Relaxed structures from a DFT study of Cu on Si's site in SiC (P63mc); 4H polytype, hexagonal (h) Si site, neutral

They can include metastable forms, forms that only their symmetry keeps from distorting, and reference structures, such as a clean host or a free molecule. Many lattices were held, and may come from another functional.

A supercell with the defect (36 C, 1 Cu and 35 Si atoms, net moment 3 μB), relaxed in r2SCAN:
72
Lattice="9.228 0 0 4.614 7.9917 0 0 0 10.0714" pbc="T T T"
Si 3.075 0 0.002
Si 6.153 0 0.002
Si 4.614 2.664 0.001
Si 3.076 5.328 0.001
Si 6.152 5.328 0.001
Si 9.228 5.327 0.002
C 1.633 2.718 1.847
C 7.595 2.719 1.847
C 4.614 7.882 1.847
C 4.614 2.664 1.888
C 3.076 5.328 1.888
C 6.152 5.328 1.888
C 9.228 5.331 1.889
C 7.692 7.99 1.889
C 10.764 7.99 1.889
Si 3.078 1.768 2.525
Si 6.151 1.769 2.525
Cu 9.228 1.776 2.514
Si 4.614 4.44 2.519
Si 7.696 4.445 2.525
Si 10.76 4.445 2.525
Si 6.159 7.106 2.525
Si 9.228 7.104 2.52
Si 12.297 7.106 2.525
C 3.079 1.775 4.414
C 6.15 1.775 4.414
C 4.614 4.44 4.413
C 7.69 4.442 4.414
C 10.766 4.442 4.414
C 6.154 7.102 4.414
C 9.228 7.104 4.414
C 12.302 7.102 4.414
C 9.228 1.776 4.525
Si 3.076 0 5.038
Si 6.152 0 5.038
Si 1.547 2.669 5.036
Si 4.614 2.664 5.035
Si 7.681 2.669 5.036
Si 3.076 5.328 5.035
Si 6.152 5.328 5.035
Si 9.228 5.328 5.038
Si 4.614 7.981 5.036
C 3.077 -0.001 6.924
C 6.151 0 6.924
C 1.543 2.667 6.93
C 4.614 2.663 6.921
C 7.685 2.666 6.93
C 3.075 5.328 6.921
C 6.153 5.328 6.921
C 9.228 5.329 6.924
C 4.614 7.986 6.93
Si 1.539 0.887 7.552
Si 4.614 0.888 7.555
Si 7.689 0.887 7.552
Si 3.081 3.554 7.552
Si 6.148 3.554 7.552
Si 9.228 3.553 7.552
Si 4.614 6.211 7.552
Si 7.69 6.216 7.555
Si 10.766 6.216 7.555
C 1.539 0.887 9.444
C 4.614 0.888 9.449
C 7.689 0.887 9.444
C 3.082 3.555 9.441
C 6.146 3.555 9.44
C 9.228 3.553 9.444
C 4.614 6.209 9.44
C 7.69 6.216 9.449
C 10.766 6.216 9.449
Si 9.228 0.002 10.06
Si 1.537 2.663 10.06
Si 7.692 2.663 10.06

A supercell with the defect (128 C, 1 Cu and 127 Si atoms, net moment 3 μB), relaxed in r2SCAN:
256
Lattice="12.304 0 0 6.152 10.6556 0 0 0 20.1428" pbc="T T T"
Si 3.074 0 0.001
Si 6.151 -0.001 0
Si 9.227 -0.001 0
Si 4.614 2.663 -0.002
Si 7.689 2.663 -0.002
Si 3.076 5.327 -0.001
Si 6.151 5.327 -0.001
Si 9.227 5.327 0.001
Si 12.303 5.326 0.001
Si 4.613 7.991 -0.001
Si 7.689 7.991 0.001
Si 10.765 7.991 0.001
Si 13.841 7.991 0
C 1.637 2.721 1.847
C 10.667 2.719 1.847
C 6.151 10.543 1.847
C 4.624 2.665 1.886
C 7.682 2.665 1.887
C 3.081 5.336 1.887
C 6.153 5.328 1.887
C 9.224 5.335 1.888
C 12.303 5.33 1.889
C 4.61 7.984 1.887
C 7.694 7.985 1.888
C 10.766 7.991 1.889
C 13.84 7.991 1.889
C 9.23 10.653 1.889
C 12.303 10.654 1.889
C 15.375 10.652 1.889
Si 3.083 1.769 2.525
Si 6.153 1.772 2.522
Si 9.223 1.768 2.525
Cu 12.307 1.778 2.512
Si 4.616 4.441 2.519
Si 7.692 4.442 2.519
Si 10.766 4.448 2.522
Si 13.84 4.449 2.525
Si 6.154 7.105 2.518
Si 9.229 7.104 2.519
Si 12.303 7.105 2.519
Si 15.378 7.107 2.522
Si 7.697 9.764 2.523
Si 10.767 9.766 2.52
Si 13.84 9.766 2.52
Si 16.909 9.768 2.525
C 3.082 1.777 4.415
C 6.154 1.776 4.414
C 9.225 1.776 4.415
C 4.616 4.442 4.413
C 7.692 4.441 4.413
C 10.766 4.445 4.414
C 13.846 4.445 4.415
C 6.154 7.105 4.413
C 9.23 7.105 4.413
C 12.305 7.105 4.413
C 15.381 7.106 4.414
C 7.694 9.766 4.414
C 10.768 9.769 4.414
C 13.843 9.769 4.414
C 16.917 9.766 4.415
C 12.306 1.778 4.525
Si 3.076 0 5.038
Si 6.152 0 5.038
Si 9.228 0 5.039
Si 1.548 2.67 5.037
Si 4.616 2.665 5.038
Si 7.689 2.665 5.037
Si 10.757 2.67 5.036
Si 3.078 5.33 5.038
Si 6.153 5.329 5.036
Si 9.228 5.33 5.037
Si 12.304 5.328 5.038
Si 4.614 7.991 5.037
Si 7.691 7.991 5.037
Si 10.766 7.992 5.037
Si 13.842 7.992 5.038
Si 6.153 10.645 5.036
C 3.076 0 6.925
C 6.152 0 6.925
C 9.228 0 6.925
C 1.543 2.667 6.932
C 4.615 2.665 6.925
C 7.689 2.664 6.925
C 10.761 2.667 6.932
C 3.077 5.329 6.925
C 6.152 5.328 6.924
C 9.227 5.329 6.925
C 12.304 5.328 6.925
C 4.614 7.991 6.925
C 7.69 7.991 6.925
C 10.766 7.992 6.925
C 13.842 7.992 6.925
C 6.152 10.65 6.932
Si 1.537 0.887 7.555
Si 4.613 0.887 7.555
Si 7.689 0.887 7.555
Si 10.765 0.887 7.555
Si 3.079 3.553 7.559
Si 6.151 3.551 7.556
Si 9.224 3.553 7.558
Si 12.303 3.551 7.555
Si 4.613 6.215 7.556
Si 7.689 6.215 7.556
Si 10.765 6.215 7.555
Si 13.841 6.215 7.555
Si 6.151 8.875 7.558
Si 9.227 8.879 7.555
Si 12.303 8.879 7.555
Si 15.379 8.879 7.555
C 1.536 0.886 9.449
C 4.612 0.886 9.449
C 7.688 0.886 9.449
C 10.764 0.886 9.449
C 6.15 3.55 9.449
C 12.302 3.55 9.449
C 4.612 6.214 9.449
C 7.688 6.214 9.449
C 10.764 6.214 9.449
C 13.84 6.214 9.449
C 9.226 8.878 9.449
C 12.302 8.878 9.448
C 15.378 8.878 9.449
C 3.075 3.551 9.451
C 9.225 3.551 9.451
C 6.15 8.876 9.451
Si 3.075 -0.001 10.072
Si 6.151 -0.001 10.072
Si 9.227 -0.001 10.072
Si 1.537 2.663 10.072
Si 4.614 2.663 10.073
Si 7.688 2.663 10.073
Si 10.765 2.663 10.072
Si 3.075 5.328 10.073
Si 6.151 5.327 10.072
Si 9.227 5.328 10.073
Si 12.303 5.327 10.072
Si 4.613 7.99 10.073
Si 7.689 7.99 10.073
Si 10.765 7.991 10.072
Si 13.841 7.991 10.072
Si 6.151 10.654 10.071
C 0 0 11.959
C 3.076 0 11.959
C 6.152 0 11.959
C 9.228 0 11.959
C 1.538 2.664 11.959
C 4.614 2.664 11.96
C 7.69 2.664 11.959
C 10.766 2.664 11.959
C 3.076 5.328 11.96
C 6.152 5.328 11.959
C 9.228 5.328 11.959
C 12.304 5.328 11.959
C 4.614 7.991 11.959
C 7.69 7.991 11.959
C 10.766 7.992 11.959
C 13.842 7.992 11.959
Si 3.077 1.776 12.589
Si 6.153 1.776 12.589
Si 9.229 1.776 12.589
Si 12.305 1.777 12.589
Si 4.615 4.441 12.59
Si 7.691 4.441 12.59
Si 10.767 4.441 12.589
Si 13.843 4.441 12.589
Si 6.153 7.104 12.59
Si 9.229 7.105 12.589
Si 12.305 7.105 12.59
Si 15.38 7.105 12.589
Si 7.691 9.768 12.589
Si 10.767 9.768 12.59
Si 13.843 9.768 12.59
Si 16.919 9.768 12.589
C 3.078 1.778 14.482
C 6.154 1.777 14.482
C 9.23 1.778 14.482
C 12.306 1.778 14.482
C 4.616 4.442 14.483
C 7.692 4.442 14.483
C 10.768 4.442 14.482
C 13.844 4.442 14.482
C 6.154 7.106 14.483
C 9.231 7.106 14.482
C 12.306 7.106 14.483
C 15.382 7.106 14.482
C 7.692 9.77 14.482
C 10.768 9.769 14.483
C 13.844 9.769 14.483
C 16.92 9.77 14.482
Si 0.001 0.001 15.105
Si 3.077 0.001 15.106
Si 6.153 0.001 15.107
Si 9.229 0.001 15.106
Si 1.539 2.665 15.105
Si 4.616 2.664 15.105
Si 7.691 2.664 15.105
Si 10.767 2.665 15.105
Si 3.077 5.33 15.105
Si 6.153 5.329 15.106
Si 9.229 5.329 15.105
Si 12.305 5.329 15.106
Si 4.615 7.993 15.105
Si 7.692 7.993 15.105
Si 10.767 7.993 15.107
Si 13.843 7.993 15.107
C 0 0 16.992
C 3.077 0 16.993
C 6.152 0 16.995
C 9.228 0 16.993
C 1.539 2.665 16.991
C 4.616 2.663 16.991
C 7.69 2.663 16.992
C 10.766 2.664 16.992
C 3.076 5.33 16.991
C 6.153 5.328 16.993
C 9.229 5.33 16.992
C 12.304 5.329 16.993
C 4.613 7.992 16.992
C 7.692 7.992 16.992
C 10.766 7.992 16.995
C 13.842 7.992 16.995
Si 1.538 0.887 17.622
Si 4.613 0.887 17.625
Si 7.689 0.887 17.625
Si 10.764 0.887 17.622
Si 3.078 3.553 17.618
Si 6.152 3.552 17.623
Si 9.226 3.553 17.619
Si 12.304 3.552 17.622
Si 4.614 6.215 17.624
Si 7.69 6.216 17.624
Si 10.766 6.215 17.625
Si 13.841 6.215 17.625
Si 6.152 8.877 17.619
Si 9.228 8.879 17.625
Si 12.303 8.879 17.626
Si 15.379 8.879 17.625
C 1.537 0.886 19.514
C 4.612 0.886 19.519
C 7.688 0.886 19.519
C 10.763 0.885 19.513
C 3.081 3.554 19.508
C 6.15 3.551 19.517
C 9.22 3.554 19.509
C 12.302 3.551 19.514
C 4.613 6.214 19.517
C 7.688 6.214 19.518
C 10.764 6.214 19.519
C 13.84 6.214 19.519
C 6.15 8.871 19.509
C 9.226 8.878 19.519
C 12.302 8.878 19.52
C 15.378 8.878 19.519
Si 12.302 0.001 20.131
Si 1.537 2.663 20.131
Si 10.766 2.661 20.131

A supercell with the defect (36 C, 1 Cu and 35 Si atoms, net moment 3 μB), relaxed in HSE06 with r2SCAN's correction to the forces for the k-mesh:
72
Lattice="9.2062 0 0 4.6031 7.9728 0 0 0 10.0483" pbc="T T T"
Si 4.6 2.656 0.001
Si 6.134 5.313 0.001
Si 9.203 5.312 0.001
Si 12.272 5.313 0.001
Si 7.668 7.971 0.001
Si 10.738 7.971 0.001
C 1.635 2.715 1.841
C 7.572 2.714 1.841
C 4.602 7.857 1.84
C 4.603 2.656 1.884
C 3.069 5.315 1.884
C 6.138 5.314 1.884
C 9.206 5.318 1.885
C 7.674 7.97 1.885
C 10.737 7.97 1.885
Si 3.075 1.765 2.521
Si 6.136 1.765 2.52
Cu 9.209 1.772 2.508
Si 4.605 4.431 2.514
Si 7.679 4.439 2.521
Si 10.738 4.439 2.52
Si 6.149 7.089 2.52
Si 9.209 7.089 2.515
Si 12.268 7.09 2.52
C 3.078 1.776 4.404
C 6.141 1.776 4.404
C 4.609 4.435 4.403
C 7.677 4.438 4.404
C 10.747 4.438 4.404
C 6.146 7.091 4.404
C 9.212 7.093 4.404
C 12.278 7.091 4.404
C 9.212 1.778 4.521
Si 3.072 0.003 5.027
Si 6.14 0.003 5.027
Si 1.548 2.667 5.025
Si 4.606 2.661 5.023
Si 7.664 2.668 5.026
Si 3.071 5.319 5.023
Si 6.14 5.319 5.024
Si 9.209 5.319 5.027
Si 4.606 7.964 5.026
C 3.07 -0.001 6.909
C 6.137 -0.001 6.909
C 1.54 2.66 6.914
C 4.604 2.657 6.905
C 7.667 2.66 6.914
C 3.069 5.316 6.905
C 6.139 5.315 6.905
C 9.207 5.316 6.909
C 4.604 7.967 6.914
Si 1.533 0.883 7.534
Si 4.601 0.884 7.538
Si 7.669 0.883 7.534
Si 3.071 3.544 7.535
Si 6.13 3.544 7.535
Si 9.204 3.542 7.534
Si 4.601 6.193 7.535
Si 7.669 6.198 7.538
Si 10.739 6.198 7.538
C 1.529 0.88 9.422
C 4.597 0.881 9.427
C 7.664 0.88 9.422
C 3.069 3.542 9.418
C 6.125 3.541 9.418
C 9.2 3.54 9.422
C 4.597 6.188 9.418
C 7.666 6.196 9.427
C 10.734 6.196 9.427
Si 7.669 2.655 10.033
Si 10.737 2.655 10.033
Si 13.806 7.971 10.033

A supercell with the defect (36 C, 1 Cu and 35 Si atoms, net moment 3 μB), relaxed in PBEsol with r2SCAN's correction to the forces for the k-mesh:
72
Lattice="9.2371 0 0 4.6185 7.9995 0 0 0 10.0796" pbc="T T T"
Si 4.615 2.664 0.002
Si 6.155 5.331 0.003
Si 9.233 5.33 0.002
Si 12.311 5.331 0.002
Si 7.693 7.997 0.002
Si 10.773 7.998 0.002
C 1.623 2.714 1.853
C 4.618 2.665 1.89
C 7.614 2.715 1.853
C 3.079 5.333 1.89
C 6.159 5.332 1.891
C 9.237 5.336 1.89
C 4.618 7.903 1.855
C 7.7 7.997 1.891
C 10.774 7.997 1.89
Si 3.081 1.771 2.528
Si 6.162 1.772 2.527
Cu 9.24 1.78 2.516
Si 4.621 4.446 2.522
Si 7.708 4.448 2.528
Si 10.772 4.449 2.527
Si 6.166 7.118 2.528
Si 9.239 7.112 2.522
Si 12.312 7.117 2.528
C 3.088 1.783 4.418
C 6.162 1.783 4.417
C 4.625 4.45 4.417
C 7.704 4.453 4.418
C 10.784 4.453 4.417
C 6.167 7.115 4.418
C 9.244 7.117 4.417
C 12.32 7.115 4.418
C 9.244 1.783 4.513
Si 3.083 0.003 5.042
Si 6.161 0.004 5.042
Si 1.55 2.673 5.036
Si 4.622 2.67 5.039
Si 7.694 2.674 5.036
Si 3.082 5.336 5.039
Si 6.162 5.337 5.039
Si 9.24 5.337 5.042
Si 4.622 7.995 5.037
C 6.158 -0.001 6.93
C 1.544 2.669 6.934
C 4.619 2.665 6.927
C 7.694 2.668 6.934
C 3.079 5.333 6.928
C 6.16 5.333 6.927
C 9.238 5.334 6.93
C 4.619 7.995 6.934
C 7.699 7.999 6.93
Si 1.538 0.886 7.557
Si 4.617 0.886 7.562
Si 7.695 0.886 7.557
Si 3.081 3.555 7.558
Si 6.152 3.555 7.558
Si 9.235 3.554 7.557
Si 4.617 6.215 7.558
Si 7.696 6.219 7.562
Si 10.775 6.22 7.562
C 3.077 3.553 9.449
C 6.146 3.553 9.449
C 1.534 0.882 9.451
C 4.611 0.883 9.457
C 7.689 0.883 9.451
C 9.23 3.552 9.451
C 4.612 6.211 9.45
C 7.691 6.216 9.457
C 10.77 6.217 9.457
Si 9.232 0.002 10.072
Si 7.697 2.662 10.071
Si 10.769 2.662 10.071
